Relaxed point defects in HfAl17Ca48 (P-1)

Each is one defect in a periodic cell, named by the atoms that it adds and removes. Nearby atoms may have rearranged, and its site needn't be the most stable one. Unless it was free, the lattice is the bulk crystal's, which may come from another functional.

One interstitial N atom (Al34Ca96Hf2N, net moment 3.9 μB), relaxed in r2SCAN with the lattice free:
133
Lattice="4.7081 -8.2345 0.0099 -14.4386 -8.2519 -0.0006 -0.3277 0.6968 -27.0435" pbc="T T T"
Ca -8.232 -13.108 -25.706
Ca -8.432 -7.729 -25.699
Ca 1.138 -7.716 -25.701
Ca -3.365 -4.867 -25.704
Ca -11.912 -12.494 -25.514
Ca -7.043 -4.258 -25.51
Ca -5.652 -10.404 -25.24
Ca -12.096 -8.523 -25.224
Ca -2.521 -8.515 -25.205
Ca -0.796 -2.158 -25.247
Ca -9.6 -10.375 -23.55
Ca -4.733 -2.134 -23.552
Ca -5.401 -7.325 -23.537
Ca 4.172 -7.31 -23.546
Ca -9.99 -5.261 -23.503
Ca -0.415 -5.249 -23.499
Al -13.129 -10.405 -22.791
Al -3.552 -10.4 -22.773
Al -8.39 -13.151 -22.548
Al -3.525 -4.912 -22.548
Al -8.351 -7.667 -22.329
Al 1.22 -7.658 -22.337
Ca -11.5 -12.807 -21.6
Ca -6.634 -4.572 -21.59
Ca -1.631 -2.51 -21.555
Ca -6.494 -10.752 -21.549
Ca -11.882 -7.695 -21.549
Ca -2.305 -7.685 -21.534
Ca -9.384 -9.56 -19.896
Ca 0.199 -9.539 -19.884
Ca -6.292 -7.659 -19.859
Ca 3.285 -7.64 -19.887
Ca -9.574 -5.573 -19.533
Ca -0.001 -5.556 -19.523
Ca -8.538 -13.196 -19.389
Ca -13.038 -10.357 -19.414
Ca -3.459 -10.344 -19.39
Ca -3.671 -4.951 -19.379
Al -11.529 -13.182 -18.056
Al -6.706 -10.55 -18.059
Al -6.663 -4.948 -18.052
Al -1.844 -2.308 -18.087
Al -11.439 -7.858 -18.045
Al -1.847 -7.835 -18.029
Ca -14.471 -7.842 -16.841
Ca -4.853 -7.807 -16.801
Ca -9.924 -10.707 -16.735
Ca -5.042 -2.455 -16.726
Ca -8.486 -7.235 -16.446
Ca 1.112 -7.201 -16.439
Ca -7.177 -13.446 -16.204
Ca -4.047 -11.401 -16.162
Ca -2.293 -5.165 -16.185
Ca 0.796 -3.106 -16.166
Ca -11.207 -13.234 -14.535
Ca -6.965 -10.375 -14.538
Ca -11.425 -8.291 -14.5
Ca -1.818 -8.241 -14.506
Ca -6.26 -5.045 -14.547
Ca -2.088 -2.061 -14.456
Al -9.763 -5.166 -13.78
Al -0.168 -5.131 -13.731
Hf -5.01 -7.919 -13.524
Hf 4.493 -7.89 -13.506
Al -9.83 -10.645 -13.277
Al -0.293 -10.649 -13.259
Ca -3.765 -10.777 -12.459
Ca -8.192 -7.554 -12.519
Ca 1.458 -7.598 -12.515
Ca -3.06 -5.456 -12.474
Ca -7.93 -13.679 -12.439
Ca 0.883 -2.415 -12.425
N -1.219 -0.891 -12.411
Ca -2.639 -2.288 -10.969
Ca -10.892 -12.585 -10.918
Ca -7.72 -10.6 -10.817
Ca -5.898 -4.305 -10.819
Ca -11.161 -8.578 -10.603
Ca -1.519 -8.6 -10.577
Ca -4.938 -13.344 -10.285
Ca 4.334 -7.954 -10.34
Ca -0.074 -5.167 -10.293
Ca -5.172 -7.959 -10.237
Al -8.218 -13.465 -8.967
Al -3.372 -10.847 -8.967
Al -8.199 -7.968 -8.991
Al 1.395 -7.968 -8.954
Al -3.315 -5.275 -8.968
Al 1.43 -2.601 -9.012
Ca 2.984 -5.44 -7.67
Ca -1.545 -2.626 -7.678
Ca -6.376 -10.851 -7.646
Ca -6.597 -5.464 -7.642
Ca -10.072 -10.245 -7.522
Ca -0.467 -10.233 -7.488
Ca -13.406 -8.153 -7.224
Ca -3.743 -8.144 -7.18
Ca -10.279 -6.279 -7.163
Ca -0.664 -6.243 -7.12
Ca -8.435 -13.297 -5.493
Ca -7.758 -8.117 -5.507
Ca 1.824 -8.104 -5.499
Ca -3.567 -5.06 -5.485
Ca 1.43 -2.979 -5.463
Ca -3.422 -11.233 -5.447
Al -11.304 -8.151 -4.733
Al -1.708 -8.134 -4.694
Al -6.535 -10.893 -4.484
Al -1.676 -2.651 -4.507
Al -6.509 -5.406 -4.258
Al 3.059 -5.383 -4.272
Ca -5.328 -13.675 -3.498
Ca -9.652 -10.547 -3.55
Ca -0.072 -10.543 -3.533
Ca -14.238 -8.486 -3.512
Ca -4.662 -8.476 -3.504
Ca -0.469 -5.419 -3.482
Ca -9.277 -13.637 -1.805
Ca -7.539 -7.289 -1.829
Ca 2.031 -7.269 -1.833
Ca -4.408 -5.4 -1.795
Ca -3.022 -11.547 -1.533
Ca 1.844 -3.293 -1.543
Ca -11.208 -8.078 -1.356
Ca -6.698 -10.938 -1.334
Ca -1.631 -8.075 -1.338
Ca -1.834 -2.684 -1.344
Al -9.674 -10.94 -0.006
Al -0.1 -10.938 0.009
Al -4.868 -8.25 0.005
Al -9.636 -5.564 -0.004
Al -0.064 -5.55 -0.002
Al -0.005 -0.002 -0.011
